Relaxed point defects in CaTa4O11 (P6322)

Each is one defect in a periodic cell, named by the atoms that it adds and removes. Nearby atoms may have rearranged, and its site needn't be the most stable one. Unless it was free, the lattice is the bulk crystal's, which may come from another functional.

One interstitial Fe atom (Ca6FeO66Ta24, charge +3, atomic moments summing to 4.8 μB), loosely relaxed in r2SCAN:
97
Lattice="9.3324 5.388 0 0 10.7761 0 0 0 12.2868" pbc="T T T"
O 4.815 5.437 0.015
O 2.35 6.865 0.013
Ta 4.3 7.408 0.001
Ta 7.37 8.893 0
O 5.425 9.408 0.02
Ta 3.975 10.816 0.015
O 5.439 12.13 0.019
O 7.691 10.808 0.103
O 8.597 14.854 0.16
O 0.065 3.629 0.375
O 6.231 3.604 0.409
O 3.136 8.999 0.517
O 1.443 2 1.893
O 4.051 3.07 1.91
O 0.647 5.733 1.895
O 4.744 7.352 1.915
O 7.3 8.348 1.88
O 3.693 11.088 1.925
O 7.829 13.031 1.934
O 0.942 8.694 2.015
O 7.185 5.482 2.055
Fe 8.571 14.946 2.206
Ta 3.029 1.784 3.06
Ca 0.008 3.548 3.07
Ta 6.274 7.194 3.125
Ca 3.184 9.012 3.094
Ca 5.909 3.57 3.204
Ta 0.095 7.022 3.162
O 8.423 14.044 4.063
O 2.075 3.071 4.23
O 5.623 5.687 4.202
O 1.661 7.362 4.173
O 5.314 8.456 4.212
O 8.691 11.044 4.217
O 2.454 11.066 4.206
O 4.628 12.767 4.227
O 7.877 7.422 4.252
O 6.226 14.345 5.641
O 3.127 8.981 5.654
O 0.017 3.611 5.764
Ta 2.043 3.525 6.143
O 3.935 4.069 6.138
O 1.667 5.425 6.141
O 7.749 5.362 6.146
O 3.953 6.779 6.146
O 0.789 9.399 6.138
Ta 2.232 10.775 6.137
O 4.669 10.768 6.131
O 6.998 12.133 6.09
Ta 5.083 12.688 6.121
Ta 8.216 14.213 6.115
O 0.729 1.246 6.171
Ta 5.407 5.398 6.153
Ta 8.259 7.308 6.171
Ta 2.03 7.35 6.168
Ta 5.1 8.818 6.154
O 6.965 9.466 6.171
Ta 8.41 10.75 6.201
O 0.011 7.168 6.463
O 3.092 1.809 6.554
O 6.262 7.188 6.595
O 2.544 10.48 8.048
O 5.233 13.076 8.049
O 7.828 14.097 8.012
O 1.609 3.386 8.054
O 5.656 5.075 8.077
O 2.128 7.722 8.056
O 8.348 7.749 8.081
O 4.734 8.768 8.069
O 8.739 10.526 8.076
Ca 3.106 1.81 9.198
Ta 0.028 3.603 9.214
Ca 0.017 7.206 9.184
Ca 6.253 7.224 9.193
Ta 3.153 9.012 9.201
Ta 6.217 14.325 9.164
O 6.944 5.057 10.343
O 1.5 8.777 10.343
O 1.02 2.356 10.374
O 4.671 3.367 10.37
O 0.612 5.15 10.36
O 4.119 7.733 10.375
O 7.767 8.795 10.386
O 3.695 10.487 10.389
O 7.264 13.111 10.386
O 6.268 7.229 11.819
O 3.084 1.846 11.893
O 0.013 7.196 11.918
O 2.496 4.276 12.239
Ta 0.966 5.399 12.229
Ta 6.997 5.411 12.175
O 8.548 6.68 12.245
Ta 1.223 8.773 12.219
Ta 1.053 1.844 12.258
Ta 4.249 3.463 12.283
O 1.585 10.736 12.254
Ta 7.331 12.711 12.266
